Relaxed structures: Pnma NiSi(111) on I4/mmm In(101)

2 cells of NiSi(111) on 8 of In(101), with [01-1] along [010]; the film is strained by +2.1% and −1.7% in the plane and +0.1% along its normal. The learned potential PET-MAD placed the film on the substrate, for up to three pairs of terminations. DFT then relaxed up to 6 Å on each side of the interface, with the rest of the substrate held and the rest of the film rigid, and the same atoms of each slab alone.

The strained slab of Pnma NiSi(111) alone (40 Ni and 40 Si atoms), relaxed in r2SCAN+rVV10:
80
Lattice="-6.614 0 0 -3.307 -11.5275 0 0 0 25.6" pbc="T T F"
Ni -6.39 -7.331 7.183
Ni -4.736 -1.567 7.183
Ni -2.397 -7.674 7.541
Ni -0.743 -1.91 7.541
Si -9.187 -9.855 7.835
Si -7.534 -4.091 7.835
Si -4.406 -7.024 8.117
Si -2.752 -1.26 8.117
Si -5.892 -9.172 8.216
Si -4.239 -3.408 8.216
Ni -4.611 -10.999 8.287
Ni -2.958 -5.236 8.287
Ni -7.288 -10.967 8.537
Ni -5.635 -5.203 8.537
Si -7.627 -6.385 8.705
Si -5.974 -0.622 8.705
Ni -7.814 -8.662 9.448
Ni -6.161 -2.899 9.448
Ni -3.924 -8.833 9.567
Ni -2.27 -3.069 9.567
Si -4.197 -11.012 10.461
Si -2.544 -5.249 10.461
Ni -4.476 -6.506 10.568
Ni -2.822 -0.742 10.568
Si -7.493 -10.47 10.764
Si -5.867 -8.408 10.755
Si -5.84 -4.706 10.764
Si -4.213 -2.645 10.755
Ni -7.228 -6.605 10.962
Ni -5.575 -0.841 10.963
Si -2.598 -7.787 11.113
Si -0.944 -2.023 11.113
Ni -9.454 -9.984 11.908
Ni -7.801 -4.22 11.908
Ni -5.581 -10.219 12.17
Ni -3.928 -4.455 12.17
Si -4.199 -6.667 12.887
Si -2.546 -0.903 12.887
Ni -6.155 -7.867 13.091
Ni -4.502 -2.103 13.091
Si -7.509 -6.058 13.234
Si -5.856 -0.294 13.234
Si -7.538 -9.761 13.281
Si -5.884 -3.997 13.281
Ni -8.892 -7.95 13.424
Ni -7.238 -2.187 13.424
Si -4.233 -9.151 13.627
Si -2.58 -3.387 13.627
Ni -4.509 -11.366 14.369
Ni -2.856 -5.602 14.369
Ni -5.586 -5.829 14.597
Ni -3.933 -0.065 14.597
Si -5.853 -8.029 15.385
Si -4.199 -2.265 15.385
Ni -7.812 -9.222 15.527
Ni -6.158 -3.458 15.527
Si -2.532 -7.428 15.742
Si -0.878 -1.664 15.742
Si -9.196 -11.123 15.756
Si -7.543 -5.359 15.756
Ni -3.95 -9.328 15.92
Ni -2.296 -3.564 15.92
Si -5.927 -10.504 16.072
Si -4.274 -4.74 16.072
Ni -4.501 -6.966 16.824
Ni -2.847 -1.202 16.824
Ni -7.228 -7.191 17.129
Ni -5.574 -1.427 17.129
Si -7.484 -9.306 17.9
Si -5.831 -3.543 17.9
Ni -9.402 -10.656 18.016
Ni -7.749 -4.892 18.016
Ni -5.435 -10.561 18.245
Ni -3.782 -4.798 18.245
Si -3.953 -8.771 18.279
Si -2.593 -6.751 18.273
Si -2.299 -3.007 18.279
Si -0.94 -0.988 18.273
Si -5.774 -5.92 18.44
Si -4.12 -0.156 18.44

The interface (40 In, 40 Ni and 40 Si atoms), relaxed in r2SCAN+rVV10:
120
Lattice="-6.614 0 0 -3.307 -11.5275 0 0 0 38.4" pbc="T T F"
In -8.267 -10.478 7.25
In -4.96 -10.478 7.25
In -6.614 -7.596 7.25
In -3.307 -7.596 7.25
In -4.96 -4.714 7.25
In -1.653 -4.714 7.25
In -6.614 -1.832 7.25
In -3.307 -1.832 7.25
In -6.614 -11.464 9.957
In -3.307 -11.464 9.957
In -8.267 -8.582 9.957
In -4.96 -8.582 9.957
In -6.614 -5.7 9.957
In -3.307 -5.7 9.957
In -4.96 -2.818 9.957
In -1.653 -2.818 9.957
In -6.614 -9.559 12.588
In -3.307 -9.559 12.588
In -8.267 -6.677 12.588
In -4.96 -6.677 12.588
In -6.614 -3.795 12.588
In -3.307 -3.795 12.588
In -4.96 -0.913 12.588
In -1.653 -0.913 12.588
In -4.862 -10.492 15.147
In -5.039 -4.706 15.166
In -8.17 -10.421 15.325
In -6.342 -7.668 15.343
In -3.028 -7.636 15.27
In -1.833 -4.693 15.29
In -6.938 -1.94 15.269
In -3.623 -1.838 15.309
In -5.87 -5.386 17.93
In -4.242 -11.154 17.971
In -4.266 -8.143 18.01
In -5.906 -2.393 18.048
In -7.275 -11.457 18.116
In -2.524 -2.698 18.147
In -7.505 -8.46 18.153
In -2.28 -5.706 18.169
Ni -4.269 -6.191 19.811
Ni -5.922 -0.426 19.817
Si -9.37 -9.764 20.263
Si -4.42 -4.001 20.263
Si -6.023 -10.471 20.645
Ni -4.767 -8.603 20.61
Si -6.277 -6.747 20.619
Ni -6.43 -2.831 20.64
Si -1.319 -0.986 20.62
Si -7.678 -4.705 20.661
Ni -7.468 -8.595 20.864
Ni -2.51 -2.835 20.858
Si -2.784 -7.344 21.033
Si -4.434 -1.582 21.04
Ni -7.982 -10.912 21.795
Ni -3.029 -5.145 21.805
Ni -4.061 -10.711 22.011
Ni -5.717 -4.949 22.01
Si -4.363 -8.514 22.818
Si -6.007 -2.747 22.832
Ni -6.332 -7.312 22.989
Ni -1.365 -1.55 22.982
Si -6.038 -11.161 23.163
Si -7.683 -9.113 23.155
Si -7.695 -5.399 23.166
Si -2.718 -3.345 23.156
Ni -2.437 -7.2 23.339
Ni -4.086 -1.433 23.346
Si -4.411 -6.027 23.518
Si -6.06 -0.255 23.517
Ni -3.03 -9.574 24.297
Ni -4.678 -3.815 24.294
Ni -5.762 -9.345 24.541
Ni -7.414 -3.58 24.543
Si -6.04 -7.128 25.28
Si -1.08 -1.364 25.28
Ni -7.997 -5.928 25.484
Ni -3.036 -0.164 25.484
Si -2.737 -7.737 25.628
Si -4.39 -1.973 25.628
Si -7.726 -9.798 25.674
Si -2.765 -4.034 25.674
Ni -4.119 -5.844 25.818
Ni -5.772 -0.081 25.818
Si -4.421 -10.407 26.021
Si -6.074 -4.644 26.021
Ni -4.699 -8.199 26.744
Ni -6.352 -2.435 26.744
Ni -7.436 -7.965 26.998
Ni -2.475 -2.201 26.998
Si -6.023 -11.525 27.771
Si -7.677 -5.761 27.771
Ni -7.997 -10.331 27.948
Ni -3.036 -4.567 27.948
Si -2.788 -8.45 28.113
Si -4.379 -6.37 28.124
Si -4.442 -2.686 28.113
Si -6.032 -0.607 28.124
Ni -4.133 -10.244 28.326
Ni -5.786 -4.481 28.326
Si -6.105 -9.041 28.456
Si -1.144 -3.277 28.456
Ni -6.327 -6.851 29.228
Ni -1.366 -1.087 29.228
Ni -2.441 -6.652 29.438
Ni -4.095 -0.888 29.438
Si -7.657 -10.251 30.303
Si -2.697 -4.487 30.303
Ni -2.923 -8.938 30.373
Ni -4.576 -3.175 30.373
Ni -5.568 -9.049 30.605
Si -4.385 -7.113 30.614
Ni -7.221 -3.286 30.605
Si -6.038 -1.349 30.614
Si -3.985 -10.837 30.77
Si -5.638 -5.073 30.77
Si -7.582 -7.882 30.932
Si -2.622 -2.118 30.932
Ni -6.028 -11.455 31.218
Ni -7.682 -5.691 31.218

The strained slab of Pnma NiSi(111) alone (40 Ni and 40 Si atoms), relaxed in r2SCAN+rVV10:
80
Lattice="-6.614 0 0 -3.307 -11.5275 0 0 0 25.6" pbc="T T F"
Ni -4.412 -6.109 7.184
Ni -6.065 -0.345 7.184
Si -2.842 -9.682 7.451
Si -4.496 -3.918 7.451
Si -6.442 -6.763 7.676
Si -1.482 -1 7.676
Si -6.058 -10.464 7.796
Ni -4.864 -8.533 7.836
Si -7.712 -4.7 7.796
Ni -6.517 -2.769 7.836
Ni -7.513 -8.646 8.072
Si -2.795 -7.334 8.118
Ni -2.553 -2.882 8.072
Si -4.448 -1.57 8.118
Ni -7.997 -10.927 8.985
Ni -3.037 -5.163 8.985
Ni -4.108 -10.717 9.177
Ni -5.761 -4.953 9.177
Si -4.369 -8.534 9.981
Si -6.022 -2.771 9.981
Ni -6.331 -7.318 10.117
Ni -1.37 -1.554 10.117
Si -6.061 -11.178 10.312
Si -7.678 -9.121 10.316
Si -7.715 -5.415 10.312
Si -2.718 -3.357 10.316
Ni -2.456 -7.222 10.484
Ni -4.109 -1.458 10.484
Si -4.434 -6.044 10.662
Si -6.087 -0.28 10.662
Ni -3.03 -9.594 11.447
Ni -4.684 -3.83 11.447
Ni -5.76 -9.363 11.706
Ni -7.413 -3.599 11.706
Si -6.039 -7.149 12.428
Si -1.078 -1.386 12.428
Ni -7.995 -5.949 12.631
Ni -3.035 -0.186 12.631
Si -7.724 -9.819 12.822
Si -2.735 -7.759 12.775
Si -2.764 -4.056 12.822
Si -4.389 -1.995 12.775
Ni -4.117 -5.866 12.965
Ni -5.771 -0.102 12.965
Si -4.42 -10.429 13.168
Si -6.073 -4.665 13.168
Ni -4.697 -8.221 13.891
Ni -6.351 -2.457 13.891
Ni -7.434 -7.987 14.145
Ni -2.474 -2.223 14.145
Si -7.676 -5.783 14.919
Si -2.715 -0.019 14.919
Ni -7.995 -10.352 15.096
Ni -3.035 -4.589 15.096
Si -2.787 -8.471 15.26
Si -4.378 -6.392 15.272
Si -4.44 -2.708 15.26
Si -6.031 -0.628 15.272
Ni -4.131 -10.266 15.473
Ni -5.785 -4.502 15.473
Si -6.103 -9.063 15.603
Si -1.143 -3.299 15.603
Ni -6.325 -6.873 16.375
Ni -1.365 -1.109 16.375
Ni -2.439 -6.674 16.585
Ni -4.093 -0.91 16.585
Si -7.656 -10.273 17.451
Ni -2.921 -8.96 17.52
Si -2.695 -4.509 17.451
Ni -4.575 -3.196 17.52
Ni -5.566 -9.071 17.753
Si -4.383 -7.135 17.761
Ni -7.22 -3.307 17.753
Si -6.037 -1.371 17.761
Si -3.983 -10.859 17.917
Si -5.637 -5.095 17.917
Si -7.581 -7.904 18.079
Si -2.62 -2.14 18.079
Ni -6.027 -11.477 18.366
Ni -7.68 -5.713 18.366

The interface (40 In, 40 Ni and 40 Si atoms), relaxed in r2SCAN+rVV10:
120
Lattice="-6.614 0 0 -3.307 -11.5275 0 0 0 38.4" pbc="T T F"
In -8.267 -10.478 7.058
In -4.96 -10.478 7.058
In -6.614 -7.596 7.058
In -3.307 -7.596 7.058
In -4.96 -4.714 7.058
In -1.653 -4.714 7.058
In -6.614 -1.832 7.058
In -3.307 -1.832 7.058
In -6.614 -11.464 9.766
In -3.307 -11.464 9.766
In -8.267 -8.582 9.766
In -4.96 -8.582 9.766
In -6.614 -5.7 9.766
In -3.307 -5.7 9.766
In -4.96 -2.818 9.766
In -1.653 -2.818 9.766
In -6.614 -9.559 12.397
In -3.307 -9.559 12.397
In -8.267 -6.677 12.397
In -4.96 -6.677 12.397
In -6.614 -3.795 12.397
In -3.307 -3.795 12.397
In -4.96 -0.913 12.397
In -1.653 -0.913 12.397
In -6.975 -7.826 15.049
In -3.676 -7.764 15.005
In -6.248 -2.05 15.004
In -2.909 -2.045 15.026
In -4.844 -10.701 15.088
In -8.164 -10.736 15.228
In -1.643 -4.948 15.162
In -4.937 -4.921 15.273
In -2.452 -8.143 17.68
In -4.216 -2.339 17.672
In -0.836 -2.179 17.75
In -5.678 -7.924 17.768
In -7.452 -10.819 18.195
In -4.373 -10.759 18.179
In -2.499 -5.065 18.157
In -6.011 -4.992 18.208
Si -7.496 -8.242 20.004
Si -2.539 -2.482 19.996
Ni -2.853 -7.018 20.179
Ni -4.508 -1.253 20.171
Si -4.17 -8.874 20.309
Si -5.814 -3.113 20.309
Si -9.176 -10.938 20.38
Si -4.195 -5.17 20.389
Ni -5.579 -6.981 20.453
Ni -0.619 -1.222 20.455
Si -5.895 -11.484 20.655
Si -7.556 -5.721 20.65
Ni -6.122 -9.311 21.479
Ni -1.158 -3.549 21.467
Ni -8.867 -9.088 21.692
Ni -3.897 -3.319 21.697
Si -2.546 -6.843 22.428
Si -4.199 -1.078 22.424
Ni -9.484 -11.418 22.667
Ni -4.522 -5.652 22.67
Si -5.865 -7.457 22.782
Si -5.878 -3.737 22.848
Si -0.908 -1.697 22.779
Si -4.228 -9.503 22.853
Ni -5.583 -11.322 22.999
Ni -7.236 -5.556 22.997
Si -7.541 -10.128 23.189
Si -2.575 -4.361 23.19
Ni -7.837 -7.901 23.942
Ni -2.879 -2.137 23.942
Ni -3.949 -7.663 24.199
Ni -5.604 -1.899 24.197
Si -9.194 -11.21 24.935
Si -4.233 -5.445 24.936
Ni -4.542 -10.013 25.147
Ni -6.195 -4.249 25.147
Si -5.924 -8.119 25.337
Si -7.549 -6.059 25.291
Si -0.964 -2.355 25.337
Si -2.589 -0.295 25.291
Ni -7.278 -9.93 25.481
Ni -2.318 -4.166 25.481
Si -2.62 -8.729 25.684
Si -4.273 -2.965 25.684
Ni -2.894 -6.519 26.402
Ni -4.547 -0.755 26.402
Ni -5.639 -6.282 26.661
Ni -0.678 -0.518 26.661
Si -4.222 -9.851 27.44
Si -5.875 -4.088 27.44
Ni -6.199 -8.653 27.619
Ni -1.239 -2.889 27.619
Si -7.553 -10.459 27.798
Si -7.604 -6.771 27.78
Si -2.592 -4.695 27.798
Si -2.644 -1.007 27.78
Ni -8.955 -8.568 27.987
Ni -3.995 -2.804 27.987
Si -4.287 -7.333 28.097
Si -5.94 -1.57 28.097
Ni -9.492 -10.906 28.961
Ni -4.532 -5.142 28.961
Ni -5.599 -10.739 29.092
Ni -7.252 -4.975 29.092
Si -5.793 -8.479 29.892
Si -0.833 -2.715 29.892
Ni -7.769 -7.279 30.018
Ni -2.808 -1.515 30.018
Si -7.531 -11.235 30.297
Ni -3.829 -7.315 30.275
Si -2.57 -5.471 30.297
Ni -5.482 -1.551 30.275
Si -8.995 -9.111 30.405
Si -4.035 -3.348 30.405
Si -5.859 -6.145 30.66
Si -0.899 -0.381 30.66
Ni -4.37 -9.747 31.025
Ni -6.024 -3.983 31.025
Ni -7.049 -9.436 31.411
Ni -2.089 -3.673 31.411

The strained slab of Pnma NiSi(111) alone (40 Ni and 40 Si atoms), relaxed in r2SCAN+rVV10:
80
Lattice="-6.614 0 0 -3.307 -11.5275 0 0 0 25.6" pbc="T T F"
Si -7.611 -8.026 7.09
Si -2.651 -2.262 7.09
Si -9.408 -10.921 7.327
Si -4.175 -8.882 7.306
Si -4.448 -5.157 7.327
Si -5.828 -3.118 7.306
Ni -3.005 -6.935 7.353
Ni -4.658 -1.171 7.353
Ni -5.641 -7.013 7.59
Ni -0.68 -1.25 7.59
Si -5.951 -11.429 7.658
Si -7.604 -5.665 7.658
Ni -6.158 -9.315 8.446
Ni -1.197 -3.552 8.446
Ni -8.882 -9.08 8.743
Ni -3.922 -3.316 8.743
Si -2.52 -6.861 9.508
Si -4.174 -1.097 9.508
Ni -9.465 -11.437 9.687
Ni -4.504 -5.673 9.687
Si -4.24 -9.518 9.842
Si -5.869 -7.48 9.82
Si -5.893 -3.754 9.841
Si -0.908 -1.716 9.82
Ni -5.577 -11.325 10.047
Ni -7.231 -5.561 10.047
Si -7.539 -10.139 10.192
Si -2.579 -4.376 10.192
Ni -7.819 -7.936 11
Ni -2.859 -2.172 11
Ni -3.927 -7.709 11.227
Ni -5.581 -1.945 11.227
Si -9.161 -11.252 11.953
Si -4.201 -5.488 11.953
Ni -4.508 -10.054 12.174
Ni -6.162 -4.29 12.174
Si -7.516 -6.1 12.318
Si -2.555 -0.336 12.318
Si -5.891 -8.161 12.364
Si -0.93 -2.397 12.364
Ni -7.245 -9.971 12.508
Ni -2.284 -4.207 12.508
Si -2.586 -8.77 12.711
Si -4.24 -3.006 12.711
Ni -2.86 -6.56 13.429
Ni -4.514 -0.797 13.429
Ni -5.605 -6.323 13.688
Ni -0.645 -0.559 13.688
Si -4.189 -9.893 14.467
Si -5.842 -4.129 14.467
Ni -6.166 -8.694 14.646
Ni -1.205 -2.93 14.646
Si -7.519 -10.5 14.825
Si -7.571 -6.812 14.807
Si -2.559 -4.736 14.825
Si -2.61 -1.049 14.807
Ni -8.922 -8.609 15.014
Ni -3.962 -2.845 15.014
Si -4.253 -7.375 15.124
Si -5.907 -1.611 15.124
Ni -9.459 -10.947 15.988
Ni -4.498 -5.183 15.988
Ni -5.565 -10.78 16.119
Ni -7.219 -5.016 16.119
Si -5.76 -8.52 16.919
Si -0.799 -2.756 16.919
Ni -7.735 -7.32 17.045
Ni -2.775 -1.557 17.045
Si -7.497 -11.276 17.324
Ni -3.796 -7.356 17.302
Si -2.537 -5.512 17.324
Ni -5.449 -1.593 17.302
Si -8.962 -9.153 17.432
Si -4.002 -3.389 17.432
Si -5.826 -6.186 17.687
Si -0.865 -0.422 17.687
Ni -4.337 -9.789 18.052
Ni -5.991 -4.025 18.052
Ni -7.016 -9.478 18.438
Ni -2.055 -3.714 18.438
